Relaxed structures from a DFT study of SiH(NMe2)3 adsorbed on bare Si0.5Ge0.5(100), with buckled dimers (p(2×2))

They can include metastable forms and reference structures, such as a clean host or a free molecule. Learned potentials proposed many of the starting structures, and made any amorphous part.

A slab (C6Ge28H35N3Si29), relaxed in r2SCAN+rVV10 with the first 32 atoms held:
101
Lattice="11.0667 0 0 0 11.0667 0 0 0 31" pbc="T T F"
H 3.598 0.842 5.015
H 9.121 0.841 5.006
H 4.704 1.916 5.021
H 10.257 1.954 5.036
H 0.807 3.582 5.037
H 6.372 3.599 5.017
H 1.93 4.685 5.029
H 7.483 4.721 5.046
H 9.133 6.326 5.044
H 3.584 6.371 5
H 4.724 7.489 5.036
H 10.237 7.505 5.044
H 0.831 9.102 5.049
H 6.342 9.119 5.042
H 1.928 10.234 5.017
H 7.467 10.225 5.018
Ge 2.767 0 5.959
Ge 8.3 0 5.959
Si 0 2.767 5.959
Ge 5.533 2.767 5.959
Ge 2.767 5.533 5.959
Si 8.3 5.533 5.959
Si 0 8.3 5.959
Si 5.533 8.3 5.959
Si 1.383 1.383 7.343
Ge 6.917 1.383 7.343
Si 4.15 4.15 7.343
Ge 9.683 4.15 7.343
Si 1.383 6.917 7.343
Si 6.917 6.917 7.343
Ge 4.15 9.683 7.343
Ge 9.683 9.683 7.343
Si 2.712 2.83 8.671
Si 0.041 5.529 8.71
Ge 5.548 5.514 8.728
Ge 2.783 8.246 8.74
Si 8.243 8.318 8.689
Si 5.538 11.053 8.718
Ge 0.002 0.036 8.753
Ge 8.342 2.728 8.785
Ge 4.098 1.404 9.974
Ge 9.619 6.895 9.992
Si 1.409 9.673 10.017
Si 6.944 4.133 10.074
Si 1.373 4.165 10.143
Si 9.732 1.393 10.222
Ge 4.196 6.896 10.244
Ge 6.88 9.665 10.178
Si 2.746 11.048 11.32
Ge 5.503 2.779 11.406
Si 8.245 5.544 11.395
Ge 11.057 8.319 11.359
Ge 8.325 0.001 11.609
Si 0.037 2.794 11.55
Ge 2.765 5.488 11.664
Si 5.554 8.281 11.682
Si 1.496 1.377 12.787
Si 4.031 9.74 12.811
Ge 9.613 4.193 12.876
Si 7.031 6.847 12.945
Si 9.66 9.562 12.917
Ge 6.981 1.526 12.996
Ge 1.448 7.103 12.995
Ge 4.191 4.014 13.056
Si 4.854 0.705 13.58
Si 10.395 6.302 13.633
Si 0.627 10.443 13.557
Si 6.174 4.949 14.132
Ge 3.133 2.175 14.449
Ge 8.74 7.884 14.416
Ge 2.338 8.959 14.445
Ge 7.973 3.219 14.527
H 4.528 7.213 14.62
H 5.73 9.268 15.126
H 2.732 4.925 15.407
N 5.755 5.405 16.003
H 1.34 5.814 16.008
Si 4.596 6.904 16.059
H 4.349 3.797 16.159
C 5.808 9.381 16.208
C 2.304 5.38 16.302
H 7.459 6.66 16.326
H 6.861 9.58 16.441
H 5.209 10.254 16.505
H 7.73 4.919 16.591
H 5.998 3.418 16.676
C 5.22 4.185 16.679
C 7.026 5.744 16.721
N 3.169 6.415 16.846
N 5.35 8.178 16.881
H 2.114 4.58 17.027
H 1.533 7.637 17.35
H 4.948 4.43 17.708
H 6.815 5.869 17.785
C 2.462 7.26 17.795
H 3.063 8.121 18.076
C 5.598 8.2 18.308
H 6.675 8.256 18.519
H 2.207 6.694 18.699
H 5.2 7.306 18.79
H 5.123 9.072 18.776

A slab (C6Ge28H35N3Si29), relaxed in r2SCAN+rVV10 with the first 32 atoms held:
101
Lattice="11.0667 0 0 0 11.0667 0 0 0 31" pbc="T T F"
H 3.598 0.842 5.015
H 9.121 0.841 5.006
H 4.704 1.916 5.021
H 10.257 1.954 5.036
H 0.807 3.582 5.037
H 6.372 3.599 5.017
H 1.93 4.685 5.029
H 7.483 4.721 5.046
H 9.133 6.326 5.044
H 3.584 6.371 5
H 4.724 7.489 5.036
H 10.237 7.505 5.044
H 0.831 9.102 5.049
H 6.342 9.119 5.042
H 1.928 10.234 5.017
H 7.467 10.225 5.018
Ge 2.767 0 5.959
Ge 8.3 0 5.959
Si 0 2.767 5.959
Ge 5.533 2.767 5.959
Ge 2.767 5.533 5.959
Si 8.3 5.533 5.959
Si 0 8.3 5.959
Si 5.533 8.3 5.959
Si 1.383 1.383 7.343
Ge 6.917 1.383 7.343
Si 4.15 4.15 7.343
Ge 9.683 4.15 7.343
Si 1.383 6.917 7.343
Si 6.917 6.917 7.343
Ge 4.15 9.683 7.343
Ge 9.683 9.683 7.343
Si 2.699 2.835 8.671
Si 0.038 5.527 8.707
Ge 5.543 5.514 8.73
Ge 2.77 8.253 8.74
Si 8.25 8.314 8.684
Si 5.545 11.056 8.706
Ge 0.009 0.038 8.766
Ge 8.347 2.724 8.79
Ge 4.103 1.409 9.947
Ge 9.649 6.921 9.992
Si 1.414 9.677 10.046
Si 6.971 4.157 10.072
Si 9.74 1.397 10.241
Si 1.338 4.146 10.153
Ge 4.159 6.88 10.235
Ge 6.89 9.671 10.158
Si 2.784 11.062 11.319
Ge 5.528 2.772 11.372
Si 8.303 5.541 11.392
Ge 0.018 8.308 11.398
Si 0.025 2.787 11.617
Si 5.543 8.278 11.614
Ge 8.363 11.033 11.611
Ge 2.692 5.492 11.661
Si 1.516 1.328 12.806
Si 4.046 9.689 12.796
Ge 9.587 4.232 12.946
Si 7.022 6.894 12.868
Ge 6.959 1.468 12.955
Ge 4.069 3.963 13.021
Ge 1.322 7.042 13.035
Si 9.651 9.512 12.959
Si 4.871 0.62 13.601
Si 6.183 4.842 13.616
Si 0.659 10.357 13.55
Si 10.403 6.187 14.14
Ge 2.383 8.881 14.411
Ge 3.171 2.118 14.488
Ge 7.809 3.249 14.46
Ge 8.608 7.908 14.469
H 1.003 3.933 14.62
H 10.832 1.857 15.033
H 2.804 6.102 15.462
N 10.804 5.725 16.009
C 10.717 1.722 16.109
Si 0.865 4.203 16.062
H 4.146 5.169 16.112
H 1.189 7.292 16.157
H 9.662 1.493 16.3
H 9.062 4.523 16.332
H 0.26 0.859 16.411
C 3.191 5.642 16.374
H 8.847 6.273 16.599
C 9.524 5.426 16.728
C 0.305 6.934 16.679
H 10.617 7.723 16.666
N 0.051 2.925 16.819
N 2.273 4.647 16.905
H 3.389 6.444 17.096
H 3.854 3.396 17.505
H 0.568 6.689 17.71
H 9.732 5.293 17.792
C 2.91 3.795 17.895
H 2.278 2.947 18.148
C 10.803 2.877 18.232
H 9.718 2.827 18.391
H 0.183 1.993 18.704
H 0.118 3.758 18.751
H 3.126 4.359 18.811

A slab (C6Ge28H35N3Si29), relaxed in r2SCAN+rVV10 with the first 32 atoms held:
101
Lattice="11.0667 0 0 0 11.0667 0 0 0 31" pbc="T T F"
H 3.598 0.842 5.015
H 9.121 0.841 5.006
H 4.704 1.916 5.021
H 10.257 1.954 5.036
H 0.807 3.582 5.037
H 6.372 3.599 5.017
H 1.93 4.685 5.029
H 7.483 4.721 5.046
H 9.133 6.326 5.044
H 3.584 6.371 5
H 4.724 7.489 5.036
H 10.237 7.505 5.044
H 0.831 9.102 5.049
H 6.342 9.119 5.042
H 1.928 10.234 5.017
H 7.467 10.225 5.018
Ge 2.767 0 5.959
Ge 8.3 0 5.959
Si 0 2.767 5.959
Ge 5.533 2.767 5.959
Ge 2.767 5.533 5.959
Si 8.3 5.533 5.959
Si 0 8.3 5.959
Si 5.533 8.3 5.959
Si 1.383 1.383 7.343
Ge 6.917 1.383 7.343
Si 4.15 4.15 7.343
Ge 9.683 4.15 7.343
Si 1.383 6.917 7.343
Si 6.917 6.917 7.343
Ge 4.15 9.683 7.343
Ge 9.683 9.683 7.343
Si 2.716 2.807 8.675
Si 0.043 5.511 8.701
Ge 5.556 5.514 8.729
Ge 2.757 8.274 8.74
Si 8.24 8.313 8.682
Si 5.548 11.053 8.716
Ge 11.061 0.064 8.759
Ge 8.35 2.726 8.795
Ge 4.101 1.379 9.99
Ge 9.632 6.893 9.96
Si 1.392 9.708 10.032
Si 1.344 4.111 10.136
Si 6.971 4.152 10.085
Ge 4.183 6.913 10.207
Ge 6.909 9.692 10.179
Si 9.729 1.406 10.265
Ge 10.948 8.408 11.291
Si 2.714 0.019 11.371
Ge 5.535 2.766 11.387
Si 8.305 5.541 11.405
Si 0.054 2.765 11.645
Ge 2.745 5.469 11.567
Si 5.557 8.29 11.628
Ge 8.372 11.04 11.668
Ge 1.233 7.004 12.736
Si 4.092 9.753 12.829
Si 1.45 1.265 12.904
Si 7.076 6.945 12.888
Ge 6.967 1.5 13.008
Ge 4.124 4.013 13.016
Ge 9.612 4.224 12.953
Si 9.783 9.603 12.985
Si 6.241 4.896 13.635
Si 4.837 0.731 13.658
Ge 2.005 9.031 13.852
Si 10.424 6.269 13.988
Si 0.343 10.749 14.318
Ge 3.129 2.213 14.475
Ge 7.849 3.291 14.514
Ge 8.676 7.968 14.462
H 3.315 6.401 14.718
H 1.852 4.936 14.822
H 4.453 7.673 15.15
H 0.566 3.864 15.378
C 3.598 7.095 15.508
C 1.142 4.757 15.626
N 0.205 5.912 15.751
N 2.485 8.028 15.799
H 9.615 4.69 16.239
H 3.781 9.645 16.158
H 10.983 8.486 16.266
H 3.908 6.535 16.395
Si 0.923 7.447 16.489
H 1.675 4.581 16.563
C 10.178 5.507 16.698
C 2.974 9.126 16.681
H 9.502 6.348 16.858
H 2.169 9.841 16.859
H 10.609 5.173 17.643
H 3.345 8.732 17.63
H 2.831 6.022 18.101
N 1.102 7.226 18.166
H 10.457 8.376 18.575
C 2.094 6.39 18.814
C 0.105 7.736 19.093
H 1.632 5.516 19.294
H 10.616 6.92 19.574
H 2.627 6.951 19.591
H 0.585 8.329 19.881

A slab (C6Ge28H35N3Si29), relaxed in r2SCAN+rVV10 with the first 32 atoms held:
101
Lattice="11.0667 0 0 0 11.0667 0 0 0 31" pbc="T T F"
H 3.598 0.842 5.015
H 9.121 0.841 5.006
H 4.704 1.916 5.021
H 10.257 1.954 5.036
H 0.807 3.582 5.037
H 6.372 3.599 5.017
H 1.93 4.685 5.029
H 7.483 4.721 5.046
H 9.133 6.326 5.044
H 3.584 6.371 5
H 4.724 7.489 5.036
H 10.237 7.505 5.044
H 0.831 9.102 5.049
H 6.342 9.119 5.042
H 1.928 10.234 5.017
H 7.467 10.225 5.018
Ge 2.767 0 5.959
Ge 8.3 0 5.959
Si 0 2.767 5.959
Ge 5.533 2.767 5.959
Ge 2.767 5.533 5.959
Si 8.3 5.533 5.959
Si 0 8.3 5.959
Si 5.533 8.3 5.959
Si 1.383 1.383 7.343
Ge 6.917 1.383 7.343
Si 4.15 4.15 7.343
Ge 9.683 4.15 7.343
Si 1.383 6.917 7.343
Si 6.917 6.917 7.343
Ge 4.15 9.683 7.343
Ge 9.683 9.683 7.343
Si 2.718 2.817 8.668
Si 0.047 5.521 8.69
Ge 5.546 5.525 8.725
Ge 2.769 8.262 8.742
Si 8.23 8.334 8.686
Si 5.536 11.066 8.723
Ge 0.007 0.027 8.771
Ge 8.348 2.713 8.786
Ge 9.654 6.926 9.941
Ge 4.106 1.415 10
Si 1.352 4.131 10.117
Si 6.957 4.142 10.051
Si 1.441 9.701 10.065
Si 9.708 1.357 10.245
Ge 4.193 6.924 10.23
Ge 6.876 9.689 10.192
Si 8.301 5.554 11.314
Ge 5.577 2.768 11.411
Ge 11.052 8.325 11.359
Si 2.799 11.057 11.395
Si 0.043 2.735 11.545
Ge 2.751 5.473 11.575
Si 5.524 8.333 11.685
Ge 8.306 11.052 11.696
Si 1.477 1.332 12.841
Ge 9.601 4.145 12.812
Si 7.047 6.875 12.817
Ge 1.424 7.018 12.933
Si 4.039 9.774 12.939
Ge 4.069 3.985 13.006
Si 9.637 9.481 12.973
Ge 6.857 1.492 13.055
Si 6.193 4.832 13.58
Si 10.408 6.204 13.611
Si 0.635 10.352 13.578
Si 4.862 0.595 14.135
Ge 8.72 7.727 14.445
Ge 2.305 8.801 14.41
Ge 3.039 2.288 14.5
Ge 7.89 3.33 14.459
H 6.511 9.421 14.625
H 5.291 7.362 15.062
H 8.322 0.547 15.426
N 5.27 0.147 16.011
H 9.677 10.677 16.044
C 5.183 7.229 16.139
Si 6.408 9.701 16.068
H 6.722 1.714 16.164
C 8.731 0.088 16.329
H 4.125 7.021 16.338
H 5.777 6.353 16.436
H 3.543 9.996 16.352
H 3.312 0.678 16.616
H 5.076 2.154 16.64
C 5.829 1.363 16.674
C 3.999 10.905 16.742
N 5.616 8.422 16.846
N 7.824 10.165 16.889
H 8.951 0.892 17.042
H 9.406 8.886 17.427
H 6.075 1.13 17.712
H 4.218 10.779 17.803
C 8.492 9.314 17.86
H 7.855 8.486 18.16
C 5.318 8.376 18.262
H 4.235 8.329 18.435
H 5.767 7.489 18.729
H 5.71 9.255 18.776
H 8.768 9.89 18.751

The free adsorbate (C6H19N3Si), relaxed in r2SCAN+rVV10:
29
C6H19N3Si
Si 0.077 0.05 -0.68
H 0.178 0.08 -2.166
C 0.566 2.746 -0.839
N 0.762 1.512 -0.109
C 1.274 1.718 1.227
H -0.167 3.403 -0.349
H 0.207 2.538 -1.848
H 1.507 3.305 -0.923
H 1.373 0.764 1.745
H 0.613 2.365 1.822
H 2.261 2.199 1.201
C 2.407 -1.245 0.078
N 0.959 -1.211 0.087
C 0.37 -2.492 0.412
H 2.807 -0.268 -0.193
H 2.794 -1.984 -0.638
H 2.8 -1.51 1.068
H 0.672 -3.277 -0.297
H -0.717 -2.423 0.398
H 0.678 -2.82 1.413
C -2.151 0.071 0.942
N -1.602 -0.135 -0.38
C -2.505 -0.81 -1.283
H -1.442 0.62 1.565
H -2.385 -0.876 1.453
H -3.078 0.655 0.894
H -3.439 -0.246 -1.397
H -2.048 -0.909 -2.269
H -2.773 -1.818 -0.931
